Relaxed structures from a DFT study of SiH4 adsorbed on bare NiAl(110)

They can include metastable forms and reference structures, such as a clean host or a free molecule. Learned potentials proposed many of the starting structures, and made any amorphous part.

A slab (Al32H4Ni32Si), relaxed in rev-vdW-DF2 with the first 32 atoms held:
69
Lattice="11.5225 0 0 -5.7612 8.1476 0 0 0 23.1863" pbc="T T F"
Al 1.441 0 5.04
Al 4.321 0 5.04
Al 7.202 0 5.04
Al 10.082 0 5.04
Ni 0 2.037 5.04
Ni 2.88 2.037 5.04
Ni 5.761 2.037 5.04
Ni 8.641 2.037 5.04
Al -1.441 4.074 5.04
Al 1.441 4.074 5.04
Al 4.321 4.074 5.04
Al 7.202 4.074 5.04
Ni -2.88 6.111 5.04
Ni 0 6.111 5.04
Ni 2.88 6.111 5.04
Ni 5.761 6.111 5.04
Ni 0 0 7.078
Ni 2.88 0 7.078
Ni 5.761 0 7.078
Ni 8.641 0 7.078
Al -1.441 2.037 7.078
Al 1.441 2.037 7.078
Al 4.321 2.037 7.078
Al 7.202 2.037 7.078
Ni -2.88 4.074 7.078
Ni 0 4.074 7.078
Ni 2.88 4.074 7.078
Ni 5.761 4.074 7.078
Al -4.321 6.111 7.078
Al -1.441 6.111 7.078
Al 1.441 6.111 7.078
Al 4.321 6.111 7.078
Al 4.321 0.001 9.091
Al 7.201 0.004 9.1
Al 10.082 0 9.09
Ni 5.764 2.039 9.084
Ni 8.639 2.04 9.082
Ni -0.004 2.064 9.111
Ni 2.884 2.064 9.121
Al 1.44 4.075 9.145
Al 7.202 4.075 9.101
Ni -2.883 6.11 9.084
Ni -0.004 6.085 9.121
Ni 2.884 6.086 9.111
Ni 5.764 6.108 9.082
Al -4.32 8.144 9.101
Al -1.427 4.076 9.15
Al 4.307 4.074 9.15
Ni 5.747 0.011 11.026
Ni 8.663 0.013 11.028
Ni 5.798 4.076 11.033
Ni 8.606 4.073 11.033
Ni -2.866 8.138 11.026
Ni 5.74 8.135 11.029
Al 1.437 1.932 11.153
Al 4.345 2.011 11.218
Al 10.062 2.021 11.212
Al -1.465 6.138 11.218
Al 4.341 6.127 11.212
Al 1.444 6.217 11.153
Al 7.199 2.026 11.258
Ni 0.028 4.088 11.267
Ni 2.85 4.062 11.267
Al -4.318 6.123 11.258
H 3.178 4.027 12.789
H -0.301 4.122 12.789
Si 1.439 4.076 13.113
H 1.403 2.873 14.008
H 1.473 5.277 14.008

A slab (Al32H4Ni32Si), relaxed in vdW-DF2 with the first 32 atoms held:
69
Lattice="11.7522 0 0 -5.8761 8.3101 0 0 0 23.6486" pbc="T T F"
Al 1.469 0 5.141
Al 4.407 0 5.141
Al 7.346 0 5.141
Al 10.283 0 5.141
Ni 0 2.078 5.141
Ni 2.938 2.078 5.141
Ni 5.876 2.078 5.141
Ni 8.814 2.078 5.141
Al -1.469 4.155 5.141
Al 1.469 4.155 5.141
Al 4.407 4.155 5.141
Al 7.346 4.155 5.141
Ni -2.938 6.233 5.141
Ni 0 6.233 5.141
Ni 2.938 6.233 5.141
Ni 5.876 6.233 5.141
Ni 0 0 7.219
Ni 2.938 0 7.219
Ni 5.876 0 7.219
Ni 8.814 0 7.219
Al -1.469 2.078 7.219
Al 1.469 2.078 7.219
Al 4.407 2.078 7.219
Al 7.346 2.078 7.219
Ni -2.938 4.155 7.219
Ni 0 4.155 7.219
Ni 2.938 4.155 7.219
Ni 5.876 4.155 7.219
Al -4.407 6.233 7.219
Al -1.469 6.233 7.219
Al 1.469 6.233 7.219
Al 4.407 6.233 7.219
Ni 5.87 2.085 9.249
Ni 8.819 2.087 9.248
Ni -2.933 6.226 9.249
Ni 5.871 6.224 9.248
Al 4.407 0.001 9.281
Al 7.345 0.014 9.287
Al 10.283 0 9.279
Ni 0.001 2.104 9.272
Ni 2.937 2.104 9.285
Al 7.346 4.156 9.295
Ni 0 6.208 9.285
Ni 2.937 6.207 9.272
Al -4.406 8.297 9.288
Al -1.44 4.157 9.363
Al 1.468 4.156 9.371
Al 4.377 4.155 9.363
Ni 5.863 0.013 11.259
Ni 8.835 0.017 11.26
Ni 5.909 4.158 11.269
Ni 8.783 4.154 11.269
Ni -2.925 8.298 11.259
Ni 5.856 8.294 11.261
Al 1.465 1.965 11.358
Al 4.435 2.051 11.445
Al 10.262 2.061 11.438
Al -1.497 6.261 11.445
Al 1.474 6.347 11.358
Al 4.428 6.25 11.438
Al 7.341 2.069 11.489
Al -4.402 6.242 11.489
Ni 2.888 4.143 11.579
Ni 0.047 4.169 11.579
H 3.131 4.112 13.157
H -0.197 4.199 13.157
Si 1.467 4.157 13.517
H 1.436 2.956 14.389
H 1.497 5.357 14.389

A slab (Al32H4Ni32Si), relaxed in RPBE with the first 32 atoms held:
69
Lattice="11.6665 0 0 -5.8332 8.2494 0 0 0 23.4761" pbc="T T F"
Al 1.459 0 5.104
Al 4.375 0 5.104
Al 7.292 0 5.104
Al 10.208 0 5.104
Ni 0 2.063 5.104
Ni 2.916 2.063 5.104
Ni 5.833 2.063 5.104
Ni 8.749 2.063 5.104
Al -1.459 4.125 5.104
Al 1.459 4.125 5.104
Al 4.375 4.125 5.104
Al 7.292 4.125 5.104
Ni -2.916 6.188 5.104
Ni 0 6.188 5.104
Ni 2.916 6.188 5.104
Ni 5.833 6.188 5.104
Ni 0 0 7.166
Ni 2.916 0 7.166
Ni 5.833 0 7.166
Ni 8.749 0 7.166
Al -1.459 2.063 7.166
Al 1.459 2.063 7.166
Al 4.375 2.063 7.166
Al 7.292 2.063 7.166
Ni -2.916 4.125 7.166
Ni 0 4.125 7.166
Ni 2.916 4.125 7.166
Ni 5.833 4.125 7.166
Al -4.375 6.188 7.166
Al -1.459 6.188 7.166
Al 1.459 6.188 7.166
Al 4.375 6.188 7.166
Al 4.375 0.001 9.21
Al 7.292 0.004 9.218
Al 10.208 0 9.209
Ni -0.002 2.088 9.219
Ni 2.918 2.089 9.23
Ni 5.835 2.065 9.193
Ni 8.748 2.066 9.192
Al 7.292 4.126 9.22
Ni -2.919 6.186 9.193
Ni -0.002 6.162 9.23
Ni 2.918 6.163 9.219
Ni 5.835 6.184 9.192
Al -4.375 8.247 9.219
Al -1.444 4.126 9.27
Al 1.458 4.126 9.265
Al 4.36 4.125 9.27
Ni 5.82 0.008 11.175
Ni 8.77 0.011 11.177
Ni 5.871 4.127 11.182
Ni 8.714 4.125 11.182
Ni -2.903 8.243 11.175
Ni 5.814 8.24 11.178
Al 1.454 1.967 11.284
Al 4.401 2.038 11.337
Al 10.187 2.047 11.332
Al -1.485 6.213 11.337
Al 4.396 6.203 11.332
Al 1.463 6.284 11.284
Al 7.289 2.051 11.373
Ni 0.028 4.14 11.43
Ni 2.886 4.112 11.43
Al -4.372 6.2 11.373
H 3.194 4.079 12.965
H -0.281 4.172 12.965
Si 1.456 4.127 13.288
H 1.423 2.929 14.194
H 1.489 5.323 14.194
